Relaxed structures from a DFT study of the coincidence interface of RuAl(110) with O-terminated α-quartz SiO2(0001)

They can include metastable forms and reference structures, such as a clean host or a free molecule. Learned potentials proposed many of the starting structures, and made any amorphous part.

A periodic cell (Al66O72Ru66Si30), relaxed in r2SCAN with the first 38 atoms held:
234
Lattice="0 8.4365 0 -14.9137 0 0 -0.4791 -0.4591 24.5251" pbc="T T T"
Al -4.691 1.638 0.5
Al -13.915 1.72 0.519
Al -1.875 5.884 0.461
Ru -9.563 3.85 0.62
Ru -6.069 3.829 0.635
Al -10.771 6.128 0.749
Ru -9.004 8.009 0.678
Ru -3.212 8.039 0.73
Ru -12.376 8.077 0.704
Al -10.612 1.455 0.765
Al -7.824 2.021 0.837
Ru -0.321 3.855 0.832
Al -7.754 5.693 0.761
Al -13.648 5.822 0.803
Ru -6.357 8.149 0.794
Al -1.755 1.693 0.931
Ru -3.263 3.815 0.918
Al -4.857 6.112 0.882
Ru -0.342 7.952 0.923
Ru -12.242 3.704 1.006
Si -7.203 1.393 22.693
Si -12.243 1.455 22.73
Si -4.683 5.61 22.703
Si -9.735 5.691 22.707
Si -14.624 5.873 22.794
Si -2.286 1.57 22.854
O -5.938 1.941 23.543
O -10.942 1.74 23.649
O -3.351 5.967 23.558
O -13.341 0.721 23.683
O -10.785 4.912 23.686
O -13.319 6.014 23.727
O -8.532 6.117 23.719
O -8.106 0.617 23.833
O -5.748 5.016 23.777
O -1.004 1.633 23.861
O -3.443 1.175 23.965
O -0.765 5.394 23.987
Ru -6.242 1.722 2.725
Ru -12.245 1.813 2.679
Ru -3.244 5.92 2.73
Ru -9.261 1.731 2.804
Ru -0.247 1.712 2.817
Ru -3.335 1.762 2.806
Al -7.765 3.846 2.784
Ru -12.217 5.938 2.796
Ru -9.246 5.965 2.757
Ru -6.301 5.971 2.798
Ru -0.339 6.013 2.764
Al -10.745 8.057 2.778
Al -4.758 8.061 2.82
Al -1.746 3.829 2.912
Al -13.814 3.898 2.938
Al -10.638 3.879 2.926
Al -4.843 3.871 2.868
Al -13.653 8.072 2.885
Al -7.779 8.073 2.879
Al -1.851 8.109 2.898
Al -13.688 1.742 4.945
Al -7.736 1.726 4.918
Al -4.815 1.748 4.933
Al -1.783 1.738 4.92
Al -10.761 1.752 4.934
Ru -3.289 3.838 4.937
Ru -12.23 3.856 4.947
Ru -6.289 3.856 4.92
Al -13.729 5.968 4.921
Al -10.727 5.957 4.92
Al -7.79 5.975 4.918
Al -4.745 5.952 4.882
Al -1.8 5.965 4.921
Ru -12.208 8.07 4.942
Ru -9.276 8.086 4.928
Ru -6.258 8.06 4.931
Ru -3.295 8.078 4.924
Ru -0.285 8.073 4.942
Ru -9.222 3.837 4.958
Ru -0.303 3.85 4.987
Ru -3.288 1.742 7.032
Ru -0.289 1.754 7.047
Al -10.79 3.854 7.03
Al -7.707 3.855 7.035
Al -4.781 3.852 7.016
Ru -9.27 5.942 7.049
Ru -12.237 5.977 7.047
Ru -6.248 5.977 7.002
Ru -3.271 5.974 7.026
Ru -0.308 5.963 7.032
Al -7.817 8.071 7.005
Al -4.738 8.07 7.015
Al -1.778 8.081 7.013
Ru -12.235 1.737 7.089
Ru -6.267 1.71 7.085
Ru -9.247 1.781 7.093
Al -13.684 3.859 7.06
Al -1.819 3.855 7.051
Al -13.724 8.074 7.067
Al -10.719 8.086 7.081
Al -7.724 5.955 9.009
Al -1.809 1.769 9.105
Ru -0.29 3.865 9.103
Al -13.76 5.978 9.121
Al -10.774 6.002 9.123
Al -4.737 5.956 9.087
Ru -6.243 8.068 9.114
Al -10.789 1.726 9.21
Al -7.746 1.745 9.185
Al -13.723 1.758 9.223
Al -4.739 1.789 9.171
Ru -9.279 3.845 9.158
Ru -6.262 3.838 9.212
Ru -3.307 3.879 9.15
Al -1.786 5.985 9.184
Ru -12.235 8.084 9.211
Ru -3.284 8.081 9.162
Ru -0.341 8.087 9.158
Ru -12.172 3.862 9.27
Ru -9.186 8.068 9.287
Al -1.782 3.999 11.086
Ru -6.26 5.983 11.139
Ru -4.876 -0.15 11.175
Al -13.869 3.806 11.159
Ru -7.891 4.01 11.205
Ru -9.17 6.125 11.158
Al -13.77 8.12 11.167
Ru -9.285 1.736 11.291
Ru -0.445 1.752 11.341
Al -4.683 3.931 11.335
Ru -12.316 5.902 11.322
Al -1.817 8.032 11.295
Al -10.897 8.132 11.323
Ru -3.207 1.812 11.373
Ru -6.259 1.956 11.446
Ru -10.475 3.935 11.373
Ru -3.36 6.049 11.351
Ru -7.43 8.204 11.4
Ru -0.232 5.98 11.46
Ru -12.294 1.838 11.739
Ru -10.687 5.846 13.105
Ru -9.121 7.828 13.085
Al -7.836 2.604 13.207
Al -12.22 3.83 13.224
Al -4.893 6.8 13.16
Al -14.112 1.178 13.431
Al -4.679 1.551 13.38
Al -1.53 2.585 13.365
Al -1.988 5.678 13.354
Al -7.596 5.793 13.383
Al -10.481 1.606 13.506
Al -13.563 6.357 13.603
O -4.73 -0.053 14.328
O -2.283 3.989 14.294
O -7.574 4.219 14.357
O -13.395 4.46 14.446
O -14.496 8.055 14.401
O -6.275 6.553 14.498
O -9.143 2.409 14.563
O -10.402 0.238 14.661
O -14.941 2.373 14.662
O -12.1 6.663 14.66
O -4.522 2.62 14.753
O -1.801 6.64 14.789
Si -3.468 3.606 15.408
Si -5.789 7.81 15.442
Si -14.068 3.459 15.543
Si -8.509 3.563 15.525
Si -0.829 7.7 15.452
Si -11.276 7.69 15.589
O -6.897 0.439 15.948
O -1.708 0.541 15.957
O -4.197 4.926 15.982
O -9.619 4.507 16.183
O -12.339 0.144 16.42
O -12.911 2.69 16.397
O -14.948 4.407 16.492
O -7.557 2.91 16.648
O -2.69 2.9 16.638
O -10.273 6.976 16.65
O -15.017 7.066 16.759
O -5.041 7.259 16.759
Si -7.116 1.462 17.214
Si -2.102 1.515 17.195
Si -12.322 1.476 17.316
Si -9.676 5.653 17.337
Si -4.5 5.827 17.287
Si -14.647 5.674 17.46
O -10.806 1.769 17.809
O -13.086 5.709 17.862
O -8.172 5.859 17.892
O -5.732 1.629 18.016
O -0.757 1.862 18.012
O -3.122 6.049 18.091
O -8.304 0.94 18.174
O -3.19 0.871 18.203
O -5.635 5.18 18.248
O -10.628 5.159 18.543
O -13.232 1.209 18.618
O -0.614 5.462 18.783
Si -9.707 1.288 18.915
Si -4.56 1.142 19.019
Si -7.06 5.409 18.994
Si -12.114 5.42 19.121
Si -14.718 1.382 19.213
Si -2.143 5.556 19.269
O -4.976 -0.237 19.732
O -10.155 -0.073 19.667
O -7.483 4.039 19.741
O -15.277 -0.003 19.819
O -2.583 4.096 19.767
O -12.632 4.106 19.897
O -9.556 2.489 19.982
O -6.973 6.582 20.099
O -12.119 6.681 20.129
O -4.361 2.256 20.18
O -14.686 2.498 20.376
O -2.185 6.617 20.486
Si -8.577 3.478 20.807
Si -6.013 7.644 20.839
Si -11.119 7.754 20.819
Si -3.546 3.45 20.881
Si -13.653 3.559 21.024
Si -1.224 7.792 21.024
O -11.976 0.528 21.438
O -6.887 0.41 21.45
O -4.53 4.571 21.47
O -9.359 4.723 21.462
O -14.525 4.765 21.64
O -2.17 0.456 21.711
O -7.92 2.669 22.024
O -10.301 7.04 22.007
O -2.631 2.953 22.126
O -5.208 6.986 22.054
O -15.116 7.25 22.143
O -12.827 2.868 22.21

A periodic cell (Al66O72Ru66Si30), relaxed in r2SCAN with the first 38 atoms held:
234
Lattice="0 8.4365 0 -14.9137 0 0 -0.4791 -0.4591 24.5251" pbc="T T T"
Al -4.691 1.638 0.5
Al -13.915 1.72 0.519
Al -1.875 5.884 0.461
Ru -9.563 3.85 0.62
Ru -6.069 3.829 0.635
Al -10.771 6.128 0.749
Ru -9.004 8.009 0.678
Ru -3.212 8.039 0.73
Ru -12.376 8.077 0.704
Al -10.612 1.455 0.765
Al -7.824 2.021 0.837
Ru -0.321 3.855 0.832
Al -7.754 5.693 0.761
Al -13.648 5.822 0.803
Ru -6.357 8.149 0.794
Al -1.755 1.693 0.931
Ru -3.263 3.815 0.918
Al -4.857 6.112 0.882
Ru -0.342 7.952 0.923
Ru -12.242 3.704 1.006
Si -7.203 1.393 22.693
Si -12.243 1.455 22.73
Si -4.683 5.61 22.703
Si -9.735 5.691 22.707
Si -14.624 5.873 22.794
Si -2.286 1.57 22.854
O -5.938 1.941 23.543
O -10.942 1.74 23.649
O -3.351 5.967 23.558
O -13.341 0.721 23.683
O -10.785 4.912 23.686
O -13.319 6.014 23.727
O -8.532 6.117 23.719
O -8.106 0.617 23.833
O -5.748 5.016 23.777
O -1.004 1.633 23.861
O -3.443 1.175 23.965
O -0.765 5.394 23.987
Ru -6.246 1.723 2.727
Ru -12.246 1.813 2.677
Ru -3.244 5.917 2.733
Ru -9.26 1.732 2.803
Ru -0.248 1.71 2.817
Ru -3.335 1.763 2.806
Al -7.766 3.846 2.786
Ru -12.218 5.933 2.799
Ru -9.245 5.961 2.762
Ru -6.303 5.97 2.802
Ru -0.341 6.011 2.768
Al -10.738 8.055 2.78
Al -4.763 8.061 2.819
Al -1.747 3.828 2.918
Al -13.814 3.897 2.943
Al -10.638 3.877 2.935
Al -4.845 3.871 2.875
Al -13.653 8.068 2.882
Al -7.781 8.071 2.882
Al -1.855 8.108 2.898
Al -13.695 1.735 4.938
Al -10.756 1.745 4.921
Al -7.738 1.72 4.912
Al -4.815 1.748 4.924
Al -1.787 1.734 4.919
Ru -3.293 3.841 4.948
Ru -6.297 3.859 4.93
Al -10.721 5.946 4.93
Al -13.732 5.96 4.934
Al -7.788 5.974 4.93
Al -4.758 5.951 4.893
Al -1.797 5.962 4.932
Ru -12.204 8.059 4.935
Ru -9.271 8.072 4.939
Ru -6.262 8.057 4.94
Ru -3.307 8.072 4.924
Ru -0.285 8.067 4.932
Ru -12.23 3.849 4.959
Ru -9.217 3.832 4.97
Ru -0.304 3.846 4.997
Ru -3.293 1.756 7.015
Al -4.807 3.859 7.033
Ru -6.266 5.975 7.033
Ru -3.282 5.963 7.023
Al -13.723 8.06 7.041
Al -7.794 8.07 7.046
Al -4.756 8.075 7.034
Al -1.799 8.082 6.983
Ru -12.234 1.72 7.063
Ru -6.268 1.733 7.058
Ru -0.287 1.736 7.06
Ru -9.249 1.758 7.073
Al -10.766 3.841 7.055
Al -7.722 3.85 7.076
Al -13.687 3.853 7.081
Al -1.807 3.855 7.066
Ru -9.255 5.932 7.076
Ru -12.226 5.96 7.059
Ru -0.309 5.973 7.069
Al -10.705 8.064 7.07
Al -10.794 1.7 9.149
Al -4.739 1.766 9.147
Al -1.815 1.788 9.101
Ru -3.344 3.88 9.134
Ru -0.291 3.862 9.146
Al -10.765 5.967 9.15
Al -7.757 5.963 9.11
Al -4.753 5.988 9.093
Ru -6.269 8.093 9.133
Ru -3.213 8.088 9.105
Al -7.746 1.737 9.154
Al -13.698 1.769 9.197
Ru -9.232 3.831 9.23
Al -13.728 5.934 9.157
Al -1.806 5.961 9.191
Ru -12.275 8.056 9.168
Ru -0.316 8.085 9.171
Ru -12.145 3.831 9.273
Ru -6.295 3.857 9.263
Ru -9.204 8.063 9.308
Al -4.679 8.205 11.043
Al -1.854 3.957 11.079
Ru -9.341 1.655 11.222
Al -13.82 3.835 11.213
Ru -9.281 6.016 11.237
Ru -6.253 6.001 11.204
Ru -6.221 1.779 11.324
Ru -0.393 1.767 11.287
Al -4.73 3.871 11.334
Ru -12.29 5.907 11.303
Ru -13.816 8.033 11.279
Al -10.982 8.05 11.265
Al -1.783 8.042 11.301
Ru -3.172 1.8 11.398
Ru -7.887 3.911 11.364
Ru -0.304 5.941 11.439
Ru -3.391 6.041 11.394
Ru -12.307 1.714 11.49
Ru -10.459 3.837 11.483
Ru -7.463 8.089 11.536
Al -7.847 1.934 13.13
Ru -12.226 3.623 13.134
Ru -9.279 7.906 13.05
Al -4.87 6.735 13.231
Al -1.512 2.58 13.35
Al -10.829 5.861 13.289
Al -14.065 1.099 13.396
Al -4.643 1.592 13.354
Al -1.994 5.655 13.373
Al -7.628 5.953 13.417
Al -10.548 1.812 13.586
Al -13.578 6.284 13.552
O -4.686 -0.018 14.276
O -2.281 3.984 14.292
O -14.46 8.017 14.439
O -8.961 2.379 14.529
O -13.567 4.637 14.494
O -7.686 4.572 14.471
O -6.247 6.643 14.517
O -14.949 2.368 14.585
O -11.964 6.62 14.594
O -10.477 0.344 14.663
O -4.57 2.677 14.718
O -1.794 6.644 14.779
Si -3.483 3.612 15.396
Si -5.726 7.887 15.441
Si -14.095 3.473 15.496
Si -8.446 3.625 15.47
Si -0.805 7.668 15.476
Si -11.248 7.706 15.585
O -6.831 0.514 15.938
O -1.668 0.516 15.994
O -4.173 4.952 15.975
O -9.674 4.38 16.221
O -12.945 2.655 16.333
O -12.345 0.08 16.447
O -2.73 2.858 16.609
O -7.459 2.991 16.592
O -14.99 4.297 16.561
O -10.214 6.942 16.577
O -4.965 7.312 16.739
O -15.029 6.988 16.772
Si -7.093 1.545 17.195
Si -2.114 1.501 17.204
Si -12.351 1.466 17.279
Si -9.676 5.599 17.299
Si -4.474 5.863 17.278
Si -14.659 5.596 17.474
O -10.843 1.771 17.792
O -13.091 5.653 17.855
O -8.171 5.826 17.852
O -5.735 1.673 18.048
O -8.32 1.021 18.11
O -0.804 1.886 18.053
O -3.097 6.057 18.09
O -3.208 0.859 18.208
O -5.624 5.232 18.233
O -10.624 5.19 18.54
O -13.265 1.216 18.583
O -0.605 5.434 18.821
Si -9.719 1.317 18.883
Si -4.569 1.141 19.032
Si -7.063 5.412 18.968
Si -12.111 5.424 19.117
Si -14.732 1.389 19.216
Si -2.14 5.549 19.28
O -10.141 -0.05 19.65
O -5.003 -0.247 19.716
O -7.473 4.04 19.725
O -15.281 -0.002 19.823
O -2.608 4.091 19.761
O -12.608 4.117 19.923
O -9.563 2.508 19.964
O -6.999 6.579 20.086
O -12.119 6.706 20.103
O -4.353 2.225 20.217
O -14.667 2.495 20.389
O -2.184 6.609 20.499
Si -8.57 3.482 20.792
Si -6.032 7.633 20.83
Si -11.107 7.766 20.799
Si -3.548 3.442 20.891
Si -13.641 3.563 21.031
Si -1.225 7.79 21.027
O -11.963 0.536 21.434
O -6.894 0.398 21.458
O -4.534 4.559 21.481
O -9.346 4.72 21.467
O -14.522 4.765 21.643
O -2.173 0.454 21.715
O -7.911 2.665 22.007
O -10.298 7.035 21.989
O -5.213 6.976 22.039
O -2.619 2.959 22.133
O -12.826 2.874 22.228
O -15.117 7.253 22.15

A periodic cell (Al66O72Ru66Si30), relaxed in r2SCAN with the first 38 atoms held:
234
Lattice="0 8.4365 0 -14.9137 0 0 -0.4791 -0.4591 24.5251" pbc="T T T"
Al -4.691 1.638 0.5
Al -13.915 1.72 0.519
Al -1.875 5.884 0.461
Ru -9.563 3.85 0.62
Ru -6.069 3.829 0.635
Al -10.771 6.128 0.749
Ru -9.004 8.009 0.678
Ru -3.212 8.039 0.73
Ru -12.376 8.077 0.704
Al -10.612 1.455 0.765
Al -7.824 2.021 0.837
Ru -0.321 3.855 0.832
Al -7.754 5.693 0.761
Al -13.648 5.822 0.803
Ru -6.357 8.149 0.794
Al -1.755 1.693 0.931
Ru -3.263 3.815 0.918
Al -4.857 6.112 0.882
Ru -0.342 7.952 0.923
Ru -12.242 3.704 1.006
Si -7.203 1.393 22.693
Si -12.243 1.455 22.73
Si -4.683 5.61 22.703
Si -9.735 5.691 22.707
Si -14.624 5.873 22.794
Si -2.286 1.57 22.854
O -5.938 1.941 23.543
O -10.942 1.74 23.649
O -3.351 5.967 23.558
O -13.341 0.721 23.683
O -10.785 4.912 23.686
O -13.319 6.014 23.727
O -8.532 6.117 23.719
O -8.106 0.617 23.833
O -5.748 5.016 23.777
O -1.004 1.633 23.861
O -3.443 1.175 23.965
O -0.765 5.394 23.987
Ru -6.242 1.723 2.725
Ru -12.246 1.816 2.674
Ru -3.243 5.92 2.734
Ru -9.259 1.734 2.801
Ru -0.248 1.712 2.818
Ru -3.332 1.765 2.808
Al -7.763 3.847 2.783
Ru -12.218 5.937 2.796
Ru -9.243 5.966 2.76
Ru -6.303 5.974 2.799
Ru -0.342 6.014 2.768
Al -10.742 8.057 2.781
Al -4.756 8.063 2.826
Al -1.746 3.83 2.912
Al -13.816 3.9 2.938
Al -10.633 3.882 2.926
Al -4.844 3.873 2.871
Al -13.654 8.072 2.889
Al -7.78 8.076 2.881
Al -1.854 8.112 2.904
Al -13.696 1.738 4.939
Al -7.735 1.728 4.911
Al -1.785 1.739 4.927
Al -10.755 1.75 4.915
Al -4.81 1.752 4.929
Ru -3.29 3.848 4.936
Ru -12.225 3.853 4.937
Ru -6.293 3.865 4.922
Al -13.732 5.966 4.926
Al -10.722 5.955 4.922
Al -7.785 5.981 4.928
Al -4.756 5.962 4.891
Al -1.795 5.968 4.935
Ru -12.205 8.066 4.945
Ru -9.271 8.081 4.937
Ru -6.262 8.066 4.939
Ru -3.296 8.08 4.941
Ru -9.216 3.839 4.961
Ru -0.305 3.85 4.984
Ru -0.288 8.07 4.952
Ru -3.288 1.77 7.037
Al -13.653 3.856 7.039
Al -10.781 3.856 7.034
Al -4.795 3.87 7.011
Ru -12.231 5.972 7.042
Ru -6.262 5.988 7.024
Ru -3.28 5.972 7.032
Al -7.794 8.084 7.045
Al -4.763 8.089 7.038
Al -1.782 8.088 7.032
Ru -12.222 1.732 7.055
Ru -6.267 1.745 7.057
Ru -9.253 1.772 7.074
Ru -0.285 1.77 7.065
Al -7.716 3.863 7.054
Al -1.825 3.862 7.053
Ru -9.261 5.946 7.067
Ru -0.302 5.945 7.071
Al -13.732 8.072 7.061
Al -10.704 8.076 7.08
Al -1.809 1.762 9.133
Ru -0.283 3.859 9.101
Al -10.793 5.983 9.146
Al -7.757 5.979 9.082
Al -4.756 6.007 9.084
Ru -6.29 8.116 9.144
Ru -3.264 8.108 9.129
Al -13.683 1.744 9.186
Al -10.784 1.727 9.187
Al -7.742 1.768 9.153
Al -4.749 1.789 9.155
Ru -9.262 3.853 9.169
Ru -6.259 3.88 9.215
Ru -3.3 3.895 9.177
Al -13.722 5.982 9.159
Al -1.819 6.005 9.191
Ru -12.226 8.076 9.15
Ru -0.324 8.081 9.18
Ru -12.175 3.847 9.259
Ru -9.198 8.084 9.327
Al -4.719 -0.204 11.07
Al -13.845 3.87 11.217
Ru -7.887 4.008 11.232
Ru -1.682 3.96 11.21
Ru -6.256 6.028 11.188
Ru -9.309 6.072 11.218
Al -13.708 8.058 11.155
Ru -9.271 1.697 11.264
Ru -0.324 1.715 11.29
Al -4.706 3.901 11.329
Ru -12.316 5.942 11.329
Al -10.947 8.104 11.277
Al -1.842 8.101 11.309
Ru -6.246 1.828 11.351
Ru -3.214 1.832 11.375
Ru -10.469 3.864 11.447
Ru -0.341 6.022 11.399
Ru -3.413 6.066 11.381
Ru -12.308 1.756 11.505
Ru -7.467 8.122 11.572
Ru -12.212 3.63 13.143
Ru -9.221 7.853 13.07
Al -7.771 2.505 13.179
Al -4.93 6.705 13.221
Al -1.584 2.628 13.284
Al -10.827 5.865 13.284
Al -14.112 1.171 13.43
Al -4.686 1.551 13.36
Al -2.063 5.552 13.358
Al -7.617 5.821 13.383
Al -10.518 1.775 13.552
Al -13.547 6.255 13.565
O -4.787 -0.087 14.262
O -7.544 4.231 14.303
O -2.354 3.942 14.358
O -14.449 8.008 14.37
O -13.59 4.637 14.487
O -10.459 0.311 14.634
O -14.961 2.381 14.6
O -9.027 2.363 14.574
O -6.32 6.534 14.563
O -11.94 6.596 14.631
O -1.75 6.581 14.724
O -4.616 2.592 14.763
Si -3.537 3.54 15.446
Si -0.795 7.638 15.415
Si -5.798 7.814 15.449
Si -14.105 3.479 15.504
Si -8.434 3.573 15.496
Si -11.242 7.718 15.591
O -6.878 0.46 15.966
O -1.681 0.465 15.955
O -4.237 4.876 16.023
O -9.555 4.536 16.129
O -12.933 2.686 16.338
O -12.352 0.116 16.41
O -7.486 2.958 16.646
O -14.996 4.295 16.576
O -10.211 7.016 16.634
O -2.769 2.791 16.651
O -14.99 6.985 16.711
O -4.998 7.266 16.737
Si -2.108 1.433 17.19
Si -7.088 1.498 17.221
Si -12.338 1.485 17.269
Si -9.641 5.666 17.305
Si -4.492 5.831 17.299
Si -14.649 5.609 17.459
O -10.817 1.769 17.771
O -13.081 5.656 17.842
O -8.151 5.871 17.891
O -5.705 1.636 18.028
O -0.78 1.825 18.007
O -3.1 6.045 18.078
O -3.179 0.783 18.218
O -8.301 0.997 18.161
O -5.621 5.22 18.288
O -10.614 5.159 18.489
O -13.235 1.225 18.582
O -0.598 5.484 18.806
Si -9.718 1.313 18.891
Si -4.541 1.116 19.026
Si -7.06 5.416 19.01
Si -12.093 5.414 19.096
Si -14.713 1.387 19.199
Si -2.133 5.566 19.273
O -4.998 -0.255 19.728
O -10.144 -0.048 19.657
O -7.486 4.035 19.735
O -15.247 0.005 19.837
O -2.578 4.108 19.774
O -12.589 4.114 19.912
O -9.58 2.512 19.964
O -7 6.572 20.134
O -12.092 6.692 20.083
O -4.321 2.232 20.182
O -14.671 2.523 20.344
O -2.186 6.634 20.483
Si -8.585 3.477 20.8
Si -6.025 7.637 20.848
Si -11.108 7.761 20.802
Si -3.536 3.449 20.883
Si -13.637 3.568 21.014
Si -1.215 7.799 21.024
O -11.972 0.524 21.438
O -6.887 0.41 21.455
O -4.531 4.563 21.473
O -9.358 4.721 21.464
O -14.511 4.772 21.635
O -2.166 0.463 21.707
O -7.927 2.66 22.013
O -10.298 7.037 21.993
O -2.625 2.96 22.135
O -5.206 6.987 22.058
O -12.832 2.864 22.208
O -15.122 7.251 22.153

A periodic cell (Al66O72Ru66Si30), relaxed in r2SCAN with the first 38 atoms held:
234
Lattice="0 8.4365 0 -14.9137 0 0 -0.4791 -0.4591 24.5251" pbc="T T T"
Al -4.691 1.638 0.5
Al -13.915 1.72 0.519
Al -1.875 5.884 0.461
Ru -9.563 3.85 0.62
Ru -6.069 3.829 0.635
Al -10.771 6.128 0.749
Ru -9.004 8.009 0.678
Ru -3.212 8.039 0.73
Ru -12.376 8.077 0.704
Al -10.612 1.455 0.765
Al -7.824 2.021 0.837
Ru -0.321 3.855 0.832
Al -7.754 5.693 0.761
Al -13.648 5.822 0.803
Ru -6.357 8.149 0.794
Al -1.755 1.693 0.931
Ru -3.263 3.815 0.918
Al -4.857 6.112 0.882
Ru -0.342 7.952 0.923
Ru -12.242 3.704 1.006
Si -7.203 1.393 22.693
Si -12.243 1.455 22.73
Si -4.683 5.61 22.703
Si -9.735 5.691 22.707
Si -14.624 5.873 22.794
Si -2.286 1.57 22.854
O -5.938 1.941 23.543
O -10.942 1.74 23.649
O -3.351 5.967 23.558
O -13.341 0.721 23.683
O -10.785 4.912 23.686
O -13.319 6.014 23.727
O -8.532 6.117 23.719
O -8.106 0.617 23.833
O -5.748 5.016 23.777
O -1.004 1.633 23.861
O -3.443 1.175 23.965
O -0.765 5.394 23.987
Ru -6.248 1.719 2.723
Ru -12.249 1.807 2.677
Ru -3.247 5.915 2.731
Ru -9.264 1.729 2.803
Ru -0.249 1.704 2.816
Ru -3.338 1.756 2.807
Al -7.771 3.843 2.784
Ru -12.219 5.931 2.797
Ru -9.249 5.958 2.76
Ru -6.305 5.966 2.798
Ru -0.344 6.008 2.763
Al -10.741 8.053 2.781
Al -4.765 8.057 2.822
Al -1.747 3.822 2.909
Al -13.818 3.891 2.939
Al -10.644 3.873 2.929
Al -4.844 3.865 2.866
Al -13.655 8.064 2.885
Al -7.787 8.068 2.883
Al -1.862 8.104 2.899
Al -13.694 1.724 4.942
Al -10.766 1.741 4.93
Al -7.742 1.72 4.912
Al -4.827 1.742 4.922
Al -1.793 1.724 4.916
Ru -3.291 3.83 4.935
Ru -6.296 3.858 4.909
Al -10.726 5.94 4.924
Al -4.75 5.945 4.878
Al -13.735 5.956 4.92
Al -7.804 5.966 4.924
Al -1.814 5.956 4.919
Ru -12.208 8.053 4.938
Ru -9.277 8.071 4.945
Ru -6.269 8.051 4.945
Ru -3.313 8.07 4.937
Ru -0.299 8.059 4.935
Ru -12.243 3.841 4.952
Ru -9.231 3.824 4.957
Ru -0.313 3.837 4.989
Ru -3.303 1.733 7.014
Ru -0.297 1.734 7.04
Al -10.794 3.827 7.027
Al -7.727 3.842 7.026
Al -4.785 3.845 7.001
Ru -0.33 5.938 7.021
Ru -12.235 5.952 7.047
Ru -6.253 5.959 6.99
Ru -3.29 5.959 7.026
Al -13.742 8.051 7.034
Al -1.792 8.065 7.018
Ru -12.242 1.709 7.092
Ru -9.261 1.742 7.084
Ru -6.281 1.738 7.055
Al -13.699 3.833 7.076
Al -1.823 3.838 7.068
Ru -9.274 5.928 7.077
Al -10.729 8.057 7.086
Al -7.798 8.063 7.053
Al -4.783 8.071 7.056
Al -13.788 5.945 9.049
Al -7.695 5.971 9.022
Al -1.817 1.751 9.078
Ru -9.271 3.835 9.141
Ru -0.293 3.827 9.148
Ru -3.347 3.86 9.138
Al -4.769 5.983 9.098
Ru -6.288 8.096 9.144
Ru -3.247 8.065 9.122
Ru -0.326 8.052 9.149
Al -13.725 1.723 9.212
Al -10.79 1.714 9.204
Al -7.765 1.717 9.178
Al -4.752 1.743 9.176
Ru -6.273 3.833 9.163
Al -1.803 5.947 9.192
Al -10.771 5.953 9.173
Ru -12.241 8.031 9.194
Ru -12.184 3.846 9.292
Ru -9.307 8.047 9.334
Al -1.838 3.973 11.09
Al -4.718 8.205 11.071
Ru -7.873 3.952 11.18
Ru -12.485 5.857 11.236
Ru -6.25 5.977 11.217
Ru -9.052 6.103 11.192
Al -13.802 8.077 11.154
Ru -9.283 1.675 11.31
Al -13.88 3.681 11.263
Al -4.765 3.844 11.299
Al -1.807 7.95 11.274
Ru -0.467 1.694 11.366
Ru -6.248 1.833 11.366
Ru -3.137 1.776 11.381
Ru -10.501 3.929 11.394
Ru -3.402 6.006 11.396
Al -7.532 8.173 11.361
Ru -12.22 1.652 11.533
Ru -15.134 5.908 11.455
Ru -10.976 7.911 11.492
Ru -10.727 5.893 13.022
Ru -12.215 3.636 13.132
Al -7.74 2.531 13.19
Al -4.932 6.671 13.229
Ru -9.171 7.872 13.179
Al -4.724 1.554 13.335
Al -14.049 1.193 13.437
Al -1.42 2.642 13.414
Al -1.971 5.69 13.358
Al -7.605 5.814 13.407
Al -10.488 1.777 13.573
Al -13.512 6.258 13.662
O -4.777 -0.083 14.248
O -2.257 4.001 14.311
O -7.493 4.228 14.317
O -14.456 8.079 14.394
O -9.013 2.406 14.567
O -13.457 4.647 14.566
O -6.333 6.559 14.586
O -12.029 6.733 14.603
O -10.396 0.366 14.709
O -14.873 2.426 14.651
O -4.492 2.608 14.715
O -1.775 6.672 14.77
Si -3.462 3.599 15.4
Si -0.791 7.719 15.438
Si -5.782 7.839 15.447
Si -8.416 3.594 15.503
Si -14.03 3.521 15.576
Si -11.25 7.749 15.58
O -6.858 0.49 15.962
O -1.662 0.563 15.953
O -4.199 4.925 15.96
O -9.545 4.544 16.129
O -12.341 0.16 16.423
O -12.894 2.734 16.437
O -2.705 2.89 16.64
O -14.977 4.359 16.577
O -10.251 7.006 16.628
O -7.484 2.971 16.662
O -14.999 7.051 16.738
O -4.976 7.293 16.733
Si -7.082 1.511 17.229
Si -2.087 1.517 17.198
Si -12.315 1.494 17.321
Si -9.656 5.671 17.299
Si -4.484 5.843 17.266
Si -14.648 5.67 17.473
O -10.797 1.772 17.816
O -13.082 5.712 17.857
O -8.168 5.89 17.891
O -5.702 1.654 18.038
O -0.757 1.873 18.029
O -3.105 6.035 18.073
O -3.171 0.856 18.202
O -8.284 0.988 18.17
O -5.633 5.216 18.224
O -10.621 5.15 18.486
O -13.225 1.212 18.622
O -0.601 5.514 18.814
Si -9.691 1.306 18.916
Si -4.532 1.142 19.029
Si -7.055 5.427 18.983
Si -12.093 5.42 19.099
Si -14.708 1.389 19.219
Si -2.138 5.571 19.274
O -4.966 -0.236 19.734
O -10.122 -0.056 19.678
O -7.473 4.054 19.731
O -15.268 0.005 19.828
O -2.565 4.109 19.778
O -12.608 4.114 19.896
O -9.55 2.507 19.984
O -6.965 6.587 20.1
O -12.078 6.685 20.103
O -4.322 2.248 20.192
O -14.67 2.508 20.38
O -2.207 6.639 20.484
Si -8.562 3.49 20.803
Si -6.006 7.648 20.84
Si -11.1 7.762 20.814
Si -3.526 3.457 20.889
Si -13.634 3.568 21.02
Si -1.226 7.797 21.022
O -11.972 0.525 21.438
O -6.882 0.413 21.451
O -4.524 4.571 21.47
O -9.349 4.73 21.461
O -14.51 4.771 21.637
O -2.172 0.465 21.707
O -7.906 2.676 22.019
O -10.297 7.044 22.012
O -2.619 2.964 22.141
O -5.206 6.988 22.057
O -15.128 7.247 22.146
O -12.815 2.873 22.21
